Relaxed structures from a DFT study of the 180° domain wall on (11-20) in wurtzite Al0.958B0.042N

They can include metastable forms and reference structures, such as a clean host or a free molecule. Learned potentials proposed many of the starting structures, and made any amorphous part.

The alloy with the wall at one place (Al115B5N120), relaxed in r2SCAN+rVV10:
240
Lattice="9.8801 0 -0.0013 0 10.6783 0.0009 -0.0034 2.6708 23.195" pbc="T T T"
N 2.81 2.939 0.777
Al 4.721 2.97 0.764
N 7.71 2.965 0.813
Al 9.608 2.97 0.797
N 0.301 4.724 0.82
Al 2.227 4.699 0.817
N 5.257 4.715 0.841
N 2.84 8.305 0.807
Al 4.757 8.295 0.806
Al 9.571 8.367 0.817
N 7.631 8.495 0.818
Al 2.23 10.044 0.809
N 5.421 10.044 0.839
B 7.058 10.049 0.818
N 0.354 10.066 0.796
Al 7.149 4.707 0.899
N 7.648 10.881 2.152
N 2.828 0.279 2.312
Al 4.711 0.273 2.321
Al 9.558 0.268 2.263
N 0.299 2.048 2.324
Al 2.212 2.05 2.308
N 5.263 2.054 2.302
Al 7.128 2.061 2.301
N 2.831 5.615 2.336
N 0.294 7.391 2.304
Al 2.202 7.388 2.304
N 5.271 7.394 2.345
Al 7.137 7.416 2.347
Al 4.728 5.612 2.369
Al 9.573 5.607 2.355
N 7.664 5.558 2.508
N 2.829 2.956 3.848
Al 9.572 2.987 3.849
N 7.655 3.129 3.842
N 0.3 10.077 3.83
Al 2.197 10.072 3.848
Al 7.132 10.06 3.802
Al 4.73 2.964 3.86
N 0.35 4.726 3.859
Al 2.217 4.723 3.863
N 5.46 4.725 3.908
B 7.098 4.729 3.885
N 2.766 8.283 3.86
Al 4.657 8.29 3.873
N 7.737 8.296 3.871
Al 9.616 8.288 3.861
N 5.252 10.068 3.876
N 7.647 5.493 5.245
N 7.713 10.992 5.342
N 0.304 2.074 5.382
Al 2.207 2.069 5.388
N 5.252 2.082 5.431
Al 7.135 2.118 5.381
N 2.837 5.604 5.389
Al 4.726 5.611 5.446
Al 9.578 5.58 5.374
Al 7.138 7.346 5.357
N 0.299 7.365 5.399
Al 2.199 7.373 5.397
N 5.261 7.391 5.397
N 2.779 10.958 5.399
Al 4.673 10.958 5.419
Al 9.606 10.966 5.377
N 2.782 2.939 6.947
N 7.721 2.957 6.944
Al 9.619 2.958 6.94
N 0.355 4.737 6.936
Al 2.267 4.736 6.95
Al 7.1 4.724 6.93
N 7.712 8.237 6.928
N 2.783 8.271 6.937
Al 9.613 8.258 6.949
Al 7.145 10.047 6.903
N 0.299 10.052 6.925
Al 2.194 10.052 6.935
Al 4.663 2.978 6.988
Al 4.668 8.219 6.957
N 5.255 10.019 6.951
N 5.193 4.817 7.123
N 7.762 5.601 8.441
Al 2.196 2.045 8.485
N 5.256 2.035 8.487
Al 7.143 2.042 8.475
N 0.307 2.051 8.484
N 2.988 5.607 8.484
B 4.638 5.609 8.482
Al 9.629 5.611 8.474
N 5.183 7.182 8.489
Al 7.099 7.337 8.471
N 0.36 7.378 8.497
Al 2.26 7.367 8.49
N 2.777 10.938 8.484
Al 4.668 10.931 8.481
N 7.722 10.933 8.463
Al 9.608 10.943 8.476
N 5.189 4.816 9.848
N 2.79 2.94 10.025
Al 4.666 2.979 9.992
N 7.719 2.959 10.015
Al 9.611 2.958 10.028
N 0.361 4.729 10.015
Al 2.258 4.729 10.014
Al 7.101 4.737 9.968
Al 4.664 8.22 10.028
N 2.786 8.273 10.045
N 7.718 8.254 10.007
Al 9.611 8.266 10.04
Al 2.198 10.05 10.037
N 5.255 10.014 10.011
Al 7.137 10.037 10.016
N 0.312 10.051 10.03
Al 7.159 2.04 11.542
N 5.248 2.075 11.531
Al 4.681 5.637 11.501
N 7.702 5.585 11.527
Al 9.626 5.617 11.546
N 7.702 10.948 11.546
Al 4.698 10.971 11.532
Al 9.618 10.97 11.55
Al 2.212 2.038 11.553
N 0.296 2.057 11.562
N 2.778 5.621 11.559
N 0.281 7.386 11.602
Al 2.196 7.372 11.569
N 5.258 7.381 11.569
Al 7.163 7.356 11.556
N 2.784 10.959 11.553
N 2.316 2.95 13.187
N 7.268 2.934 13.19
Al 0.404 2.963 13.208
Al 5.355 2.958 13.187
Al 2.889 4.707 13.187
N 4.806 4.723 13.161
Al 7.81 4.704 13.186
N 9.723 4.742 13.207
Al 0.41 8.31 13.25
N 2.313 8.292 13.189
Al 5.352 8.288 13.201
N 7.279 8.261 13.199
Al 2.894 10.042 13.182
Al 7.812 10.034 13.186
N 4.808 10.059 13.174
N 9.717 10.056 13.177
Al 2.897 2.042 14.707
N 4.783 2.047 14.718
Al 7.837 2.034 14.721
N 9.72 2.009 14.727
Al 0.43 5.646 14.748
N 2.31 5.605 14.718
Al 5.361 5.624 14.715
N 7.254 5.627 14.716
Al 2.838 7.398 14.728
N 4.731 7.396 14.726
Al 0.43 10.894 14.72
N 2.307 10.945 14.704
Al 5.365 10.94 14.72
N 7.257 10.93 14.732
Al 7.876 7.404 14.752
N 9.786 7.483 14.894
Al 0.427 2.925 16.26
N 2.317 2.93 16.257
Al 5.368 2.938 16.274
N 7.253 2.933 16.272
Al 2.9 4.713 16.264
N 4.79 4.723 16.288
Al 7.83 4.718 16.263
N 9.719 4.707 16.254
B 0.459 8.278 16.262
N 2.106 8.276 16.258
Al 5.346 8.278 16.262
N 7.212 8.273 16.259
N 9.791 9.853 16.255
Al 2.834 10.037 16.257
N 4.734 10.05 16.26
Al 7.873 10.009 16.26
N 9.792 7.488 17.623
N 4.792 2.063 17.838
Al 0.423 5.641 17.765
N 2.315 5.597 17.808
Al 5.363 5.633 17.848
N 7.255 5.63 17.801
Al 2.83 7.395 17.782
N 4.727 7.393 17.785
Al 7.874 7.408 17.766
Al 0.428 10.889 17.79
N 2.312 10.943 17.809
Al 5.358 10.931 17.806
N 7.258 10.928 17.789
Al 2.897 12.727 17.808
Al 7.831 12.717 17.824
N 9.723 12.69 17.791
Al 0.417 2.956 19.323
N 2.321 2.961 19.34
N 9.68 4.753 19.315
Al 5.362 8.211 19.345
Al 0.421 8.28 19.298
N 7.253 8.253 19.334
Al 2.894 10.044 19.347
Al 7.832 10.041 19.343
N 9.718 10.052 19.349
N 7.258 2.936 19.389
Al 5.374 2.976 19.394
Al 2.932 4.744 19.367
Al 7.779 4.737 19.363
N 2.313 8.264 19.357
N 4.783 10.014 19.354
N 4.852 4.818 19.512
N 9.667 7.38 20.844
Al 0.406 5.62 20.867
N 2.269 5.615 20.869
B 5.407 5.594 20.893
N 7.044 5.589 20.907
N 4.851 7.173 20.888
Al 2.932 7.345 20.883
Al 7.775 7.362 20.909
Al 5.369 10.938 20.877
Al 0.42 10.955 20.892
N 2.305 10.954 20.883
N 7.24 10.952 20.868
Al 2.903 12.73 20.884
N 4.786 12.717 20.906
Al 7.845 12.715 20.949
N 9.724 12.737 20.872
N 4.872 4.802 22.234
Al 2.932 4.719 22.335
Al 0.416 2.988 22.382
N 2.344 2.976 22.389
Al 5.404 2.977 22.398
Al 7.744 4.67 22.423
N 9.665 4.721 22.363
Al 5.368 8.233 22.387
Al 0.38 8.309 22.377
N 2.311 8.283 22.377
Al 2.9 10.032 22.391
N 4.806 10.002 22.38
Al 7.769 10.092 22.419
N 9.682 10.071 22.417
N 7.272 8.305 22.453
N 7.291 2.848 22.575

The alloy with the wall at one place (Al115B5N120), relaxed in r2SCAN+rVV10:
240
Lattice="9.8801 0 0.0017 0 10.6783 0.0012 0.0037 2.6713 23.1947" pbc="T T T"
N 2.767 2.933 0.818
N 7.713 2.947 0.819
Al 4.68 2.957 0.813
Al 9.624 2.96 0.842
N 0.307 4.737 0.842
Al 2.22 4.7 0.821
N 5.228 4.723 0.786
Al 7.144 4.706 0.812
N 2.756 8.261 0.831
Al 4.683 8.288 0.829
N 7.716 8.289 0.817
Al 2.219 10.031 0.818
Al 7.138 10.042 0.809
N 0.313 10.051 0.81
N 5.226 10.059 0.801
Al 9.618 8.306 0.882
Al 2.194 2.031 2.343
N 5.251 2.046 2.344
Al 7.136 2.041 2.344
N 2.779 5.627 2.344
Al 4.673 5.623 2.342
N 7.724 10.942 2.336
N 0.309 2.006 2.361
N 7.72 5.602 2.35
Al 9.6 5.643 2.382
Al 2.156 7.402 2.378
N 5.301 7.395 2.356
Al 7.194 7.395 2.36
N 2.776 10.929 2.361
Al 4.668 10.94 2.35
Al 9.6 10.89 2.353
N 0.244 7.48 2.526
N 2.78 2.933 3.885
Al 4.667 2.937 3.899
N 7.714 2.926 3.902
Al 9.603 2.922 3.895
N 0.312 4.704 3.888
Al 2.202 4.717 3.887
N 5.243 4.723 3.916
Al 7.133 4.711 3.901
N 2.82 8.273 3.881
Al 4.686 8.278 3.89
N 7.925 8.272 3.894
B 9.571 8.274 3.894
N 0.24 9.85 3.886
Al 2.16 10.008 3.886
N 5.297 10.05 3.891
Al 7.196 10.035 3.89
N 0.237 7.483 5.253
N 0.301 2.008 5.427
Al 2.196 2.038 5.426
N 2.778 5.634 5.418
Al 9.609 5.636 5.401
Al 2.157 7.409 5.384
N 5.308 7.395 5.414
Al 7.203 7.391 5.424
N 2.776 10.931 5.411
Al 4.677 10.932 5.439
N 7.718 10.936 5.447
Al 9.601 10.883 5.419
Al 7.139 2.046 5.463
N 5.247 2.063 5.461
Al 4.67 5.636 5.474
N 7.717 5.589 5.453
N 2.779 8.26 6.942
Al 9.61 8.273 6.929
N 2.775 2.937 6.966
Al 4.661 2.976 7.008
N 7.709 2.957 7.02
Al 9.61 2.953 6.967
N 0.354 4.747 6.951
Al 2.257 4.738 6.974
Al 7.097 4.74 7.018
Al 4.672 8.213 6.974
N 7.718 8.251 7.011
N 0.32 10.045 6.972
Al 2.207 10.045 6.965
N 5.241 10.016 6.994
Al 7.13 10.035 6.985
N 5.18 4.823 7.138
Al 2.176 2.05 8.51
N 5.259 2.039 8.512
N 0.292 2.056 8.524
N 2.992 5.619 8.501
B 4.634 5.611 8.515
N 7.761 5.581 8.541
Al 9.622 5.598 8.508
N 5.191 7.185 8.518
Al 7.099 7.33 8.548
N 0.358 7.363 8.473
Al 2.259 7.369 8.504
Al 4.668 10.942 8.53
N 2.782 10.951 8.509
N 7.733 10.952 8.5
Al 9.604 10.95 8.501
Al 7.136 2.036 8.579
N 5.171 4.823 9.852
N 2.768 2.953 10.009
Al 4.667 3.009 9.978
N 0.352 4.694 10.009
Al 2.28 4.719 9.998
Al 7.109 4.669 10.021
N 2.788 8.299 10.027
Al 4.7 8.267 10.022
Al 9.612 8.274 10
N 0.279 10.038 10.02
Al 2.187 10.042 10.024
N 5.29 10.037 10.039
Al 7.202 10.084 10.045
Al 9.568 2.957 10.06
N 7.69 8.289 10.061
N 7.659 2.87 10.207
Al 2.882 2.042 11.63
N 4.761 2.08 11.604
Al 0.442 5.626 11.627
N 2.349 5.632 11.632
N 7.204 5.617 11.609
Al 5.301 5.657 11.585
N 9.722 7.367 11.632
Al 0.341 10.974 11.641
N 2.262 10.985 11.64
Al 5.4 11.037 11.63
N 7.332 11.163 11.637
B 7.904 2.04 11.654
N 9.532 2.022 11.68
Al 2.877 7.398 11.665
N 4.79 7.416 11.679
Al 7.817 7.353 11.697
N 7.327 2.871 12.977
Al 0.38 2.944 13.142
Al 5.421 2.942 13.091
N 2.268 2.953 13.134
N 4.803 4.722 13.143
Al 7.833 4.733 13.101
N 9.705 4.725 13.134
Al 2.894 10.067 13.137
N 4.801 10.071 13.13
Al 2.899 4.721 13.156
Al 0.359 8.279 13.168
N 2.257 8.297 13.177
Al 5.406 8.285 13.206
Al 7.834 10.083 13.162
N 9.7 10.06 13.168
N 7.314 8.219 13.314
Al 7.844 2.052 14.625
Al 2.898 2.067 14.673
N 4.794 2.08 14.658
N 9.725 2.054 14.697
Al 0.359 5.634 14.681
N 2.264 5.629 14.681
Al 5.409 5.665 14.677
N 7.322 5.801 14.655
Al 2.876 7.397 14.702
N 4.744 7.403 14.723
B 7.873 7.401 14.685
N 9.513 7.394 14.694
Al 0.436 10.955 14.694
N 2.325 10.958 14.692
Al 5.36 10.967 14.688
N 7.241 10.965 14.688
N 7.314 8.176 16.044
Al 0.43 2.951 16.229
N 2.326 2.954 16.227
Al 5.364 2.963 16.215
N 7.254 2.984 16.16
Al 2.893 4.748 16.221
N 9.723 4.732 16.236
N 4.794 4.77 16.227
Al 7.838 4.784 16.196
Al 0.359 8.264 16.228
N 2.271 8.266 16.241
Al 5.406 8.273 16.238
Al 2.889 10.045 16.229
N 4.784 10.041 16.214
Al 7.845 10.019 16.174
N 9.726 10.06 16.23
Al 7.832 2.046 17.719
Al 7.78 7.385 17.727
N 7.254 10.92 17.726
N 9.723 2.046 17.765
Al 0.427 5.628 17.776
N 2.328 5.637 17.773
N 7.244 5.603 17.765
Al 5.367 5.653 17.801
Al 2.93 7.421 17.797
N 9.669 7.396 17.79
Al 0.421 10.936 17.784
N 2.326 10.933 17.787
Al 5.372 10.886 17.77
Al 2.904 12.72 17.768
N 4.798 12.694 17.761
N 4.862 7.504 17.922
Al 0.426 2.936 19.309
N 2.316 2.935 19.309
Al 5.374 2.926 19.296
N 7.262 2.925 19.286
Al 2.895 4.719 19.308
N 4.781 4.708 19.303
Al 7.843 4.712 19.298
N 9.733 4.722 19.317
Al 0.41 8.281 19.313
N 2.277 8.277 19.31
B 5.407 8.286 19.286
N 7.053 8.277 19.265
N 4.857 9.857 19.307
Al 2.938 10.012 19.314
Al 7.781 10.038 19.295
N 9.68 10.048 19.326
N 4.856 7.488 20.665
N 2.32 5.634 20.848
N 7.251 5.609 20.841
Al 5.375 5.65 20.809
Al 2.943 7.408 20.814
Al 7.779 7.401 20.818
N 9.674 7.4 20.849
N 2.321 10.931 20.845
Al 5.377 10.893 20.847
N 4.786 12.687 20.829
Al 7.84 12.72 20.848
Al 0.426 5.63 20.86
Al 0.427 10.938 20.87
N 7.254 10.941 20.856
Al 2.902 12.712 20.852
N 9.725 12.721 20.86
Al 5.361 8.31 22.319
N 2.336 2.943 22.378
Al 0.42 2.963 22.379
Al 5.344 2.965 22.352
N 7.255 2.951 22.369
Al 2.882 4.711 22.369
N 4.793 4.747 22.35
Al 7.826 4.71 22.374
N 9.742 4.727 22.392
Al 0.411 8.288 22.377
N 2.338 8.259 22.365
N 7.262 8.291 22.371
Al 2.877 10.029 22.386
Al 7.843 10.043 22.386
N 4.783 10.054 22.39
N 9.757 10.056 22.43

The alloy with the wall at one place (Al115B5N120), relaxed in r2SCAN+rVV10:
240
Lattice="9.8801 0 0 0 10.6783 0 0.0076 2.6738 23.1944" pbc="T T T"
N 2.768 2.933 0.817
N 7.713 2.946 0.818
Al 4.681 2.957 0.815
Al 9.625 2.959 0.838
N 0.307 4.737 0.842
Al 2.221 4.7 0.82
N 5.229 4.723 0.788
Al 7.144 4.705 0.813
N 2.756 8.261 0.83
Al 4.683 8.287 0.831
N 7.716 8.287 0.818
Al 2.219 10.03 0.818
Al 7.139 10.04 0.809
N 0.313 10.05 0.809
N 5.226 10.058 0.802
Al 9.618 8.305 0.88
Al 2.195 2.031 2.343
N 5.251 2.046 2.348
Al 7.136 2.04 2.343
N 2.78 5.627 2.341
Al 4.673 5.623 2.344
Al 4.669 10.939 2.35
N 7.726 10.941 2.335
Al 9.602 10.889 2.35
N 0.311 2.005 2.358
N 7.72 5.601 2.352
Al 9.6 5.642 2.38
Al 2.156 7.402 2.378
N 5.301 7.395 2.358
Al 7.194 7.394 2.362
N 2.777 10.929 2.359
N 0.244 7.479 2.525
N 2.781 2.935 3.885
Al 4.668 2.937 3.905
N 7.715 2.925 3.9
Al 9.604 2.92 3.89
N 0.312 4.703 3.888
Al 2.202 4.718 3.883
N 5.243 4.724 3.92
Al 7.133 4.71 3.905
N 2.821 8.274 3.881
Al 4.688 8.278 3.895
N 7.926 8.27 3.897
B 9.572 8.271 3.894
N 0.242 9.848 3.885
Al 2.162 10.008 3.885
N 5.299 10.05 3.892
Al 7.199 10.034 3.891
N 0.237 7.482 5.253
N 0.308 2.007 5.419
Al 2.203 2.038 5.425
N 2.776 5.635 5.413
Al 9.605 5.636 5.398
Al 2.158 7.411 5.383
N 5.308 7.397 5.421
Al 7.203 7.387 5.425
N 2.779 10.931 5.409
Al 4.68 10.934 5.438
N 7.721 10.934 5.447
Al 9.605 10.882 5.414
Al 7.138 2.045 5.458
N 5.247 2.067 5.472
Al 4.668 5.638 5.477
N 7.714 5.586 5.458
N 2.794 8.273 6.936
Al 9.606 8.27 6.933
N 2.788 2.945 6.969
Al 4.668 2.987 7.034
N 7.717 2.963 7.005
Al 9.607 2.954 6.955
N 0.354 4.739 6.95
Al 2.244 4.735 6.963
Al 7.088 4.739 7.033
Al 4.677 8.214 6.988
N 7.72 8.248 7.015
N 0.328 10.034 6.967
Al 2.21 10.048 6.967
N 5.252 10.013 6.993
Al 7.132 10.029 6.988
N 5.178 4.83 7.15
N 2.972 5.639 8.439
N 0.366 7.355 8.441
N 0.284 2.037 8.476
Al 2.189 2.036 8.48
Al 7.201 2.017 8.545
N 5.292 2.053 8.513
B 4.605 5.633 8.477
N 7.743 5.589 8.528
Al 9.62 5.622 8.475
N 5.169 7.169 8.521
Al 7.106 7.308 8.528
Al 2.281 7.362 8.47
N 7.718 10.941 8.485
N 2.784 10.969 8.48
Al 4.697 10.979 8.49
Al 9.619 10.951 8.47
N 4.842 4.791 9.925
Al 0.351 2.944 10.113
N 2.278 2.969 10.097
Al 5.392 2.994 10.111
Al 2.936 4.708 10.057
Al 7.841 4.654 10.148
N 9.742 4.71 10.098
Al 0.427 8.29 10.08
N 2.339 8.293 10.097
Al 5.293 8.263 10.115
N 7.204 8.31 10.142
N 9.718 10.036 10.095
Al 2.873 10.06 10.112
N 4.791 10.052 10.11
Al 7.809 10.077 10.13
N 7.329 2.839 10.279
N 9.509 2.046 11.613
Al 2.88 2.066 11.601
N 4.743 2.082 11.592
B 7.873 2.066 11.613
Al 0.449 5.614 11.599
N 2.335 5.613 11.588
Al 5.362 5.632 11.552
N 7.235 5.625 11.603
Al 2.89 7.397 11.635
N 9.714 7.384 11.599
Al 0.359 10.97 11.613
N 2.258 10.98 11.617
Al 5.403 11.006 11.601
N 7.308 11.14 11.632
N 4.771 7.396 11.666
Al 7.833 7.385 11.657
N 7.322 2.876 12.987
Al 0.363 2.942 13.131
N 2.265 2.947 13.134
Al 5.41 2.938 13.108
Al 2.892 4.721 13.146
N 4.808 4.724 13.128
Al 7.837 4.746 13.125
N 9.713 4.733 13.135
Al 2.886 10.063 13.143
N 4.8 10.066 13.131
Al 0.355 8.28 13.166
N 2.259 8.286 13.17
Al 5.403 8.275 13.208
Al 7.832 10.081 13.174
N 9.706 10.07 13.161
N 7.319 8.211 13.312
Al 7.84 2.052 14.627
Al 2.891 2.066 14.672
N 4.788 2.074 14.663
N 9.722 2.054 14.689
Al 0.363 5.635 14.681
N 2.268 5.628 14.675
Al 5.404 5.661 14.673
N 7.317 5.803 14.662
Al 2.875 7.396 14.698
N 4.743 7.4 14.725
B 7.87 7.404 14.679
N 9.513 7.395 14.689
Al 0.433 10.956 14.693
N 2.322 10.956 14.692
Al 5.357 10.961 14.687
N 7.238 10.966 14.692
N 7.313 8.178 16.044
Al 0.428 2.951 16.225
N 2.323 2.953 16.227
Al 5.362 2.96 16.218
N 7.253 2.984 16.163
Al 2.892 4.745 16.217
N 9.722 4.733 16.234
N 4.792 4.767 16.224
Al 7.838 4.784 16.2
Al 0.358 8.264 16.226
N 2.269 8.264 16.239
Al 5.405 8.271 16.238
Al 2.887 10.043 16.23
N 4.782 10.039 16.215
Al 7.843 10.019 16.178
N 9.724 10.06 16.229
Al 7.83 2.046 17.721
Al 7.779 7.385 17.726
N 7.253 10.92 17.729
Al 0.426 5.627 17.775
N 2.327 5.636 17.77
N 7.243 5.603 17.767
Al 5.366 5.652 17.8
Al 2.929 7.42 17.795
N 9.668 7.396 17.787
Al 0.42 10.936 17.784
N 2.325 10.932 17.787
Al 5.37 10.885 17.771
Al 2.902 12.719 17.766
N 4.795 12.692 17.761
N 9.722 12.724 17.761
N 4.861 7.502 17.922
Al 0.425 2.935 19.308
N 2.314 2.935 19.309
Al 5.373 2.925 19.297
N 7.261 2.924 19.287
Al 2.894 4.718 19.307
N 4.78 4.707 19.303
Al 7.843 4.712 19.299
N 9.732 4.721 19.315
Al 0.409 8.28 19.312
N 2.277 8.276 19.309
B 5.406 8.284 19.287
N 7.052 8.276 19.266
N 4.856 9.856 19.308
Al 2.937 10.011 19.314
Al 7.78 10.037 19.297
N 9.679 10.048 19.325
N 4.856 7.487 20.665
N 2.32 5.633 20.847
Al 5.375 5.649 20.809
N 7.25 5.608 20.841
Al 2.943 7.407 20.814
Al 7.778 7.4 20.819
N 9.673 7.399 20.847
N 2.32 10.93 20.845
Al 5.376 10.891 20.848
N 4.786 12.686 20.83
Al 7.839 12.719 20.849
Al 0.426 5.63 20.859
Al 0.427 10.937 20.869
N 7.254 10.94 20.857
Al 2.902 12.711 20.851
N 9.724 12.72 20.858
Al 5.361 8.308 22.32
N 2.336 2.943 22.378
N 7.255 2.95 22.37
Al 0.42 2.962 22.378
Al 5.344 2.964 22.352
Al 2.882 4.711 22.368
N 4.794 4.746 22.351
Al 7.825 4.71 22.374
N 9.741 4.726 22.389
Al 0.411 8.287 22.376
N 2.337 8.259 22.364
N 7.262 8.289 22.372
Al 2.877 10.028 22.386
Al 7.842 10.042 22.387
N 4.784 10.053 22.392
N 9.756 10.055 22.428

The alloy with the wall at one place (Al115B5N120), relaxed in r2SCAN+rVV10:
240
Lattice="9.8801 0 0 0 10.6783 0 0.0076 2.6738 23.1944" pbc="T T T"
N 2.775 2.934 0.82
N 7.72 2.947 0.82
Al 4.688 2.958 0.815
Al 9.632 2.96 0.842
N 0.314 4.738 0.845
Al 2.228 4.701 0.824
N 5.236 4.724 0.789
Al 7.152 4.706 0.815
N 2.764 8.261 0.833
Al 4.69 8.288 0.832
N 7.723 8.289 0.819
Al 2.226 10.031 0.821
Al 7.146 10.042 0.811
N 0.32 10.052 0.813
N 5.233 10.059 0.802
Al 9.626 8.307 0.882
Al 2.201 2.032 2.346
N 5.259 2.047 2.346
Al 7.144 2.042 2.345
N 2.787 5.628 2.347
Al 4.68 5.624 2.344
Al 4.676 10.94 2.349
N 7.732 10.943 2.337
N 0.317 2.007 2.363
N 7.728 5.603 2.353
Al 9.608 5.645 2.383
Al 2.163 7.403 2.381
N 5.309 7.396 2.358
Al 7.201 7.397 2.363
N 2.783 10.93 2.362
Al 9.608 10.892 2.353
N 0.252 7.482 2.528
N 2.787 2.935 3.889
Al 4.674 2.938 3.9
N 7.723 2.928 3.903
Al 9.611 2.924 3.896
N 0.32 4.706 3.891
Al 2.21 4.718 3.89
N 5.251 4.724 3.918
Al 7.141 4.712 3.904
N 2.828 8.275 3.885
Al 4.694 8.279 3.893
N 7.932 8.273 3.897
B 9.578 8.276 3.896
N 0.247 9.852 3.889
Al 2.167 10.009 3.889
Al 7.204 10.037 3.893
N 5.305 10.05 3.89
N 0.245 7.487 5.256
N 0.31 2.012 5.429
Al 2.204 2.039 5.431
N 2.786 5.636 5.422
Al 9.617 5.64 5.401
Al 2.165 7.41 5.388
N 5.316 7.396 5.417
Al 7.21 7.392 5.426
N 2.782 10.931 5.414
Al 4.684 10.934 5.435
N 7.725 10.939 5.449
Al 9.608 10.888 5.421
Al 7.147 2.049 5.463
N 5.255 2.065 5.46
Al 4.678 5.637 5.476
N 7.725 5.591 5.455
N 2.788 8.262 6.947
Al 9.617 8.277 6.932
N 2.784 2.94 6.973
Al 4.669 2.978 7.01
N 7.72 2.961 7.018
Al 9.622 2.958 6.969
Al 2.267 4.741 6.98
Al 7.108 4.744 7.023
N 0.365 4.753 6.952
Al 4.681 8.212 6.978
N 7.725 8.254 7.013
N 0.324 10.05 6.978
Al 2.21 10.047 6.969
N 5.251 10.013 6.985
Al 7.14 10.039 6.991
N 5.188 4.825 7.143
N 5.267 2.033 8.499
N 0.3 2.072 8.528
Al 2.199 2.057 8.521
N 2.995 5.609 8.511
B 4.645 5.61 8.509
N 7.769 5.584 8.545
Al 9.636 5.606 8.501
N 5.193 7.183 8.522
Al 7.114 7.339 8.549
N 0.363 7.379 8.479
Al 2.269 7.369 8.506
N 2.777 10.949 8.51
Al 4.665 10.936 8.505
N 7.737 10.947 8.514
Al 9.62 10.958 8.508
Al 7.145 2.036 8.566
N 5.202 4.816 9.87
Al 4.718 2.974 10.008
N 0.37 4.704 10.026
Al 2.275 4.721 10.037
Al 9.617 8.291 10.026
N 5.271 10.016 10.021
N 2.844 2.94 10.053
Al 9.574 2.941 10.096
Al 7.099 4.696 10.052
Al 4.68 8.232 10.057
N 2.796 8.287 10.06
N 7.727 8.309 10.082
N 0.31 10.077 10.069
Al 2.206 10.068 10.069
Al 7.141 10.104 10.07
N 7.649 2.857 10.23
N 5.44 2.046 11.493
B 7.068 2.045 11.545
N 7.719 5.609 11.533
Al 9.634 5.62 11.53
Al 4.703 5.659 11.506
Al 4.768 10.971 11.545
Al 2.238 2.035 11.557
N 0.359 2.051 11.563
N 2.802 5.641 11.565
N 0.288 7.381 11.55
Al 2.191 7.381 11.575
N 5.296 7.402 11.603
Al 7.204 7.366 11.622
N 2.854 10.979 11.562
Al 9.56 11.037 11.559
N 7.622 11.165 11.588
N 7.307 2.882 13.005
Al 5.418 2.952 13.131
N 4.848 4.721 13.146
Al 7.823 4.707 13.147
Al 0.433 2.975 13.173
N 2.349 2.969 13.172
Al 2.915 4.72 13.184
N 9.727 4.716 13.16
Al 0.319 8.305 13.182
N 2.253 8.305 13.202
Al 2.914 10.035 13.174
N 4.838 10.035 13.176
Al 7.777 10.057 13.195
N 9.675 10.074 13.152
N 7.335 8.2 13.345
Al 5.404 8.277 13.251
Al 7.852 2.051 14.613
Al 2.918 2.058 14.681
N 4.8 2.063 14.666
N 9.734 2.055 14.683
Al 0.374 5.639 14.676
N 2.273 5.633 14.685
Al 5.423 5.657 14.677
N 7.325 5.799 14.662
Al 2.878 7.396 14.698
N 4.743 7.386 14.735
B 7.882 7.399 14.679
N 9.515 7.392 14.691
Al 0.434 10.955 14.67
N 2.322 10.957 14.686
Al 5.374 10.96 14.699
N 7.244 10.97 14.704
N 7.318 8.176 16.052
Al 0.438 2.949 16.227
N 2.334 2.949 16.232
Al 5.376 2.957 16.22
N 7.267 2.981 16.159
Al 2.901 4.743 16.224
N 9.734 4.734 16.234
N 4.802 4.761 16.227
Al 7.85 4.781 16.202
Al 0.367 8.264 16.227
N 2.277 8.263 16.244
Al 5.411 8.269 16.247
Al 2.889 10.042 16.231
N 4.785 10.036 16.222
Al 7.854 10.016 16.183
N 9.735 10.061 16.22
Al 7.84 2.045 17.72
Al 7.787 7.384 17.73
N 7.261 10.919 17.731
Al 0.435 5.626 17.777
N 2.336 5.635 17.775
Al 5.374 5.648 17.802
N 7.252 5.601 17.768
Al 2.937 7.419 17.799
N 9.676 7.395 17.788
Al 0.428 10.935 17.78
N 2.332 10.932 17.789
Al 5.378 10.882 17.775
Al 2.911 12.718 17.77
N 4.806 12.69 17.762
N 9.731 12.722 17.762
N 4.868 7.498 17.927
Al 0.433 2.934 19.31
N 2.323 2.934 19.312
Al 5.382 2.924 19.299
N 7.27 2.923 19.287
Al 2.903 4.717 19.311
N 4.789 4.705 19.305
Al 7.851 4.711 19.301
N 9.741 4.721 19.317
Al 0.417 8.28 19.314
N 2.284 8.275 19.313
B 5.414 8.283 19.291
N 7.06 8.275 19.27
N 4.863 9.855 19.312
Al 2.944 10.01 19.316
Al 7.788 10.036 19.299
N 9.687 10.047 19.324
N 4.863 7.487 20.668
N 2.327 5.633 20.85
Al 5.383 5.649 20.811
N 7.258 5.608 20.843
Al 2.951 7.407 20.817
Al 7.786 7.4 20.822
N 9.681 7.399 20.849
N 2.328 10.93 20.846
Al 5.384 10.891 20.85
N 4.794 12.686 20.832
Al 0.434 5.63 20.861
Al 0.435 10.937 20.87
N 7.262 10.94 20.859
Al 2.91 12.711 20.854
Al 7.847 12.719 20.85
N 9.732 12.72 20.86
Al 5.369 8.309 22.322
N 2.344 2.942 22.38
Al 0.427 2.962 22.38
Al 5.351 2.964 22.354
N 7.263 2.95 22.371
Al 2.889 4.71 22.371
N 4.801 4.747 22.352
Al 7.833 4.71 22.377
N 9.749 4.727 22.392
Al 0.419 8.288 22.379
N 2.345 8.259 22.367
N 7.27 8.29 22.374
Al 2.884 10.028 22.389
Al 7.85 10.043 22.389
N 4.79 10.053 22.393
N 9.764 10.056 22.429
